Relaxed surfaces of AlFe2Pt3 (C2/m)

Miller indices refer to the conventional cell with roughly a = 8.2 Å, b = 3.9 Å, c = 5.3 Å, beta = 104.5°. A slab's termination, or an adsorbate's site, needn't be the most stable one. Unless it was free, the lattice is the bulk crystal's, which may come from another functional.

A (310) slab (5 Al, 10 Fe and 15 Pt atoms, net moment 36.2 μB), relaxed in r2SCAN:
30
Lattice="5.3775 0 0 1.0185 7.0885 0 0 0 23.204" pbc="T T F"
Fe 4.47 2.863 7.048
Fe 3.136 5.031 7.078
Al 0.662 0.338 7.188
Pt 3.319 0.389 7.155
Pt 1.773 2.691 7.293
Pt 5.827 5.124 7.315
Pt 5.164 1.506 9.322
Pt 3.727 3.863 9.305
Fe 2.504 1.369 9.393
Al 1.024 3.785 9.423
Fe 4.782 6.326 9.355
Pt 2.134 6.129 9.48
Fe 3.813 2.477 11.543
Pt 5.252 4.78 11.521
Al 0 0 11.602
Pt 2.689 0 11.602
Pt 1.144 2.309 11.683
Fe 2.583 4.611 11.661
Pt 4.262 0.959 13.724
Fe 1.614 0.762 13.849
Al 5.372 3.304 13.781
Fe 3.892 5.72 13.811
Pt 2.669 3.225 13.899
Pt 1.232 5.582 13.882
Pt 0.569 1.964 15.889
Pt 4.623 4.397 15.911
Pt 3.077 6.699 16.049
Al 5.734 6.751 16.016
Fe 3.26 2.057 16.126
Fe 1.926 4.225 16.156

A (11-2) slab (5 Al, 10 Fe and 15 Pt atoms, net moment 36.2 μB), relaxed in r2SCAN:
30
Lattice="4.5856 0 0 0.0921 8.321 0 0 0 23.1938" pbc="T T F"
Al 3.354 2.715 7.124
Fe 3.398 5.532 7.105
Fe 3.429 8.219 7.091
Pt 1.053 1.322 7.213
Pt 1.102 4.107 7.29
Pt 1.143 6.874 7.346
Pt 3.486 1.31 9.333
Pt 3.488 4.088 9.316
Fe 1.21 0.073 9.408
Al 1.232 5.452 9.428
Pt 3.581 6.868 9.362
Fe 1.175 2.624 9.47
Fe 4.216 2.739 11.533
Pt 1.827 6.85 11.522
Pt 1.884 4.076 11.597
Al 4.223 8.236 11.597
Pt 1.94 1.301 11.672
Fe 4.137 5.413 11.661
Fe 2.592 5.528 13.723
Pt 0.187 1.283 13.832
Al 2.535 2.699 13.765
Fe 2.558 8.079 13.786
Pt 0.279 4.063 13.878
Pt 0.282 6.842 13.861
Pt 2.625 1.277 15.848
Pt 2.665 4.044 15.904
Pt 2.714 6.829 15.981
Fe 0.369 2.619 16.089
Al 0.413 5.437 16.069
Fe 0.43 8.253 16.103

A (001) slab (2 Al, 4 Fe and 6 Pt atoms, net moment 14.2 μB), relaxed in r2SCAN with the first 6 atoms held:
12
Lattice="3.8895 0 0 -1.9447 4.1528 0 0 0 23.6102" pbc="T T F"
Fe 1.945 1.01 9.768
Pt 1.945 3.493 10.527
Fe 0 1.824 11.287
Pt 1.945 0.18 12.323
Al 1.945 2.834 13.134
Pt 0 1.335 13.945
Pt 1.945 1.295 7.314
Al 1.945 3.947 7.74
Pt 0 2.669 8.72
Fe 0 3.878 15.081
Pt 1.945 2.321 15.705
Fe 0 0.708 16.393

A (100) slab (3 Al, 6 Fe and 9 Pt atoms, net moment 21.6 μB), relaxed in r2SCAN:
18
Lattice="3.8895 0 0 0 5.3775 0 0 0 25.1354" pbc="T T F"
Fe 0 0.59 7.223
Pt 0 3.36 7.481
Pt 1.945 1.582 8.45
Al 1.945 4.363 8.581
Pt 0 0.176 9.858
Fe 0 2.842 9.984
Fe 1.945 1.568 11.096
Pt 1.945 4.229 11.332
Al 0 0 12.568
Pt 0 2.689 12.568
Pt 1.945 1.148 13.803
Fe 1.945 3.809 14.039
Fe 0 2.536 15.151
Pt 0 5.202 15.278
Al 1.945 1.015 16.554
Pt 1.945 3.796 16.685
Pt 0 2.018 17.654
Fe 0 4.788 17.912
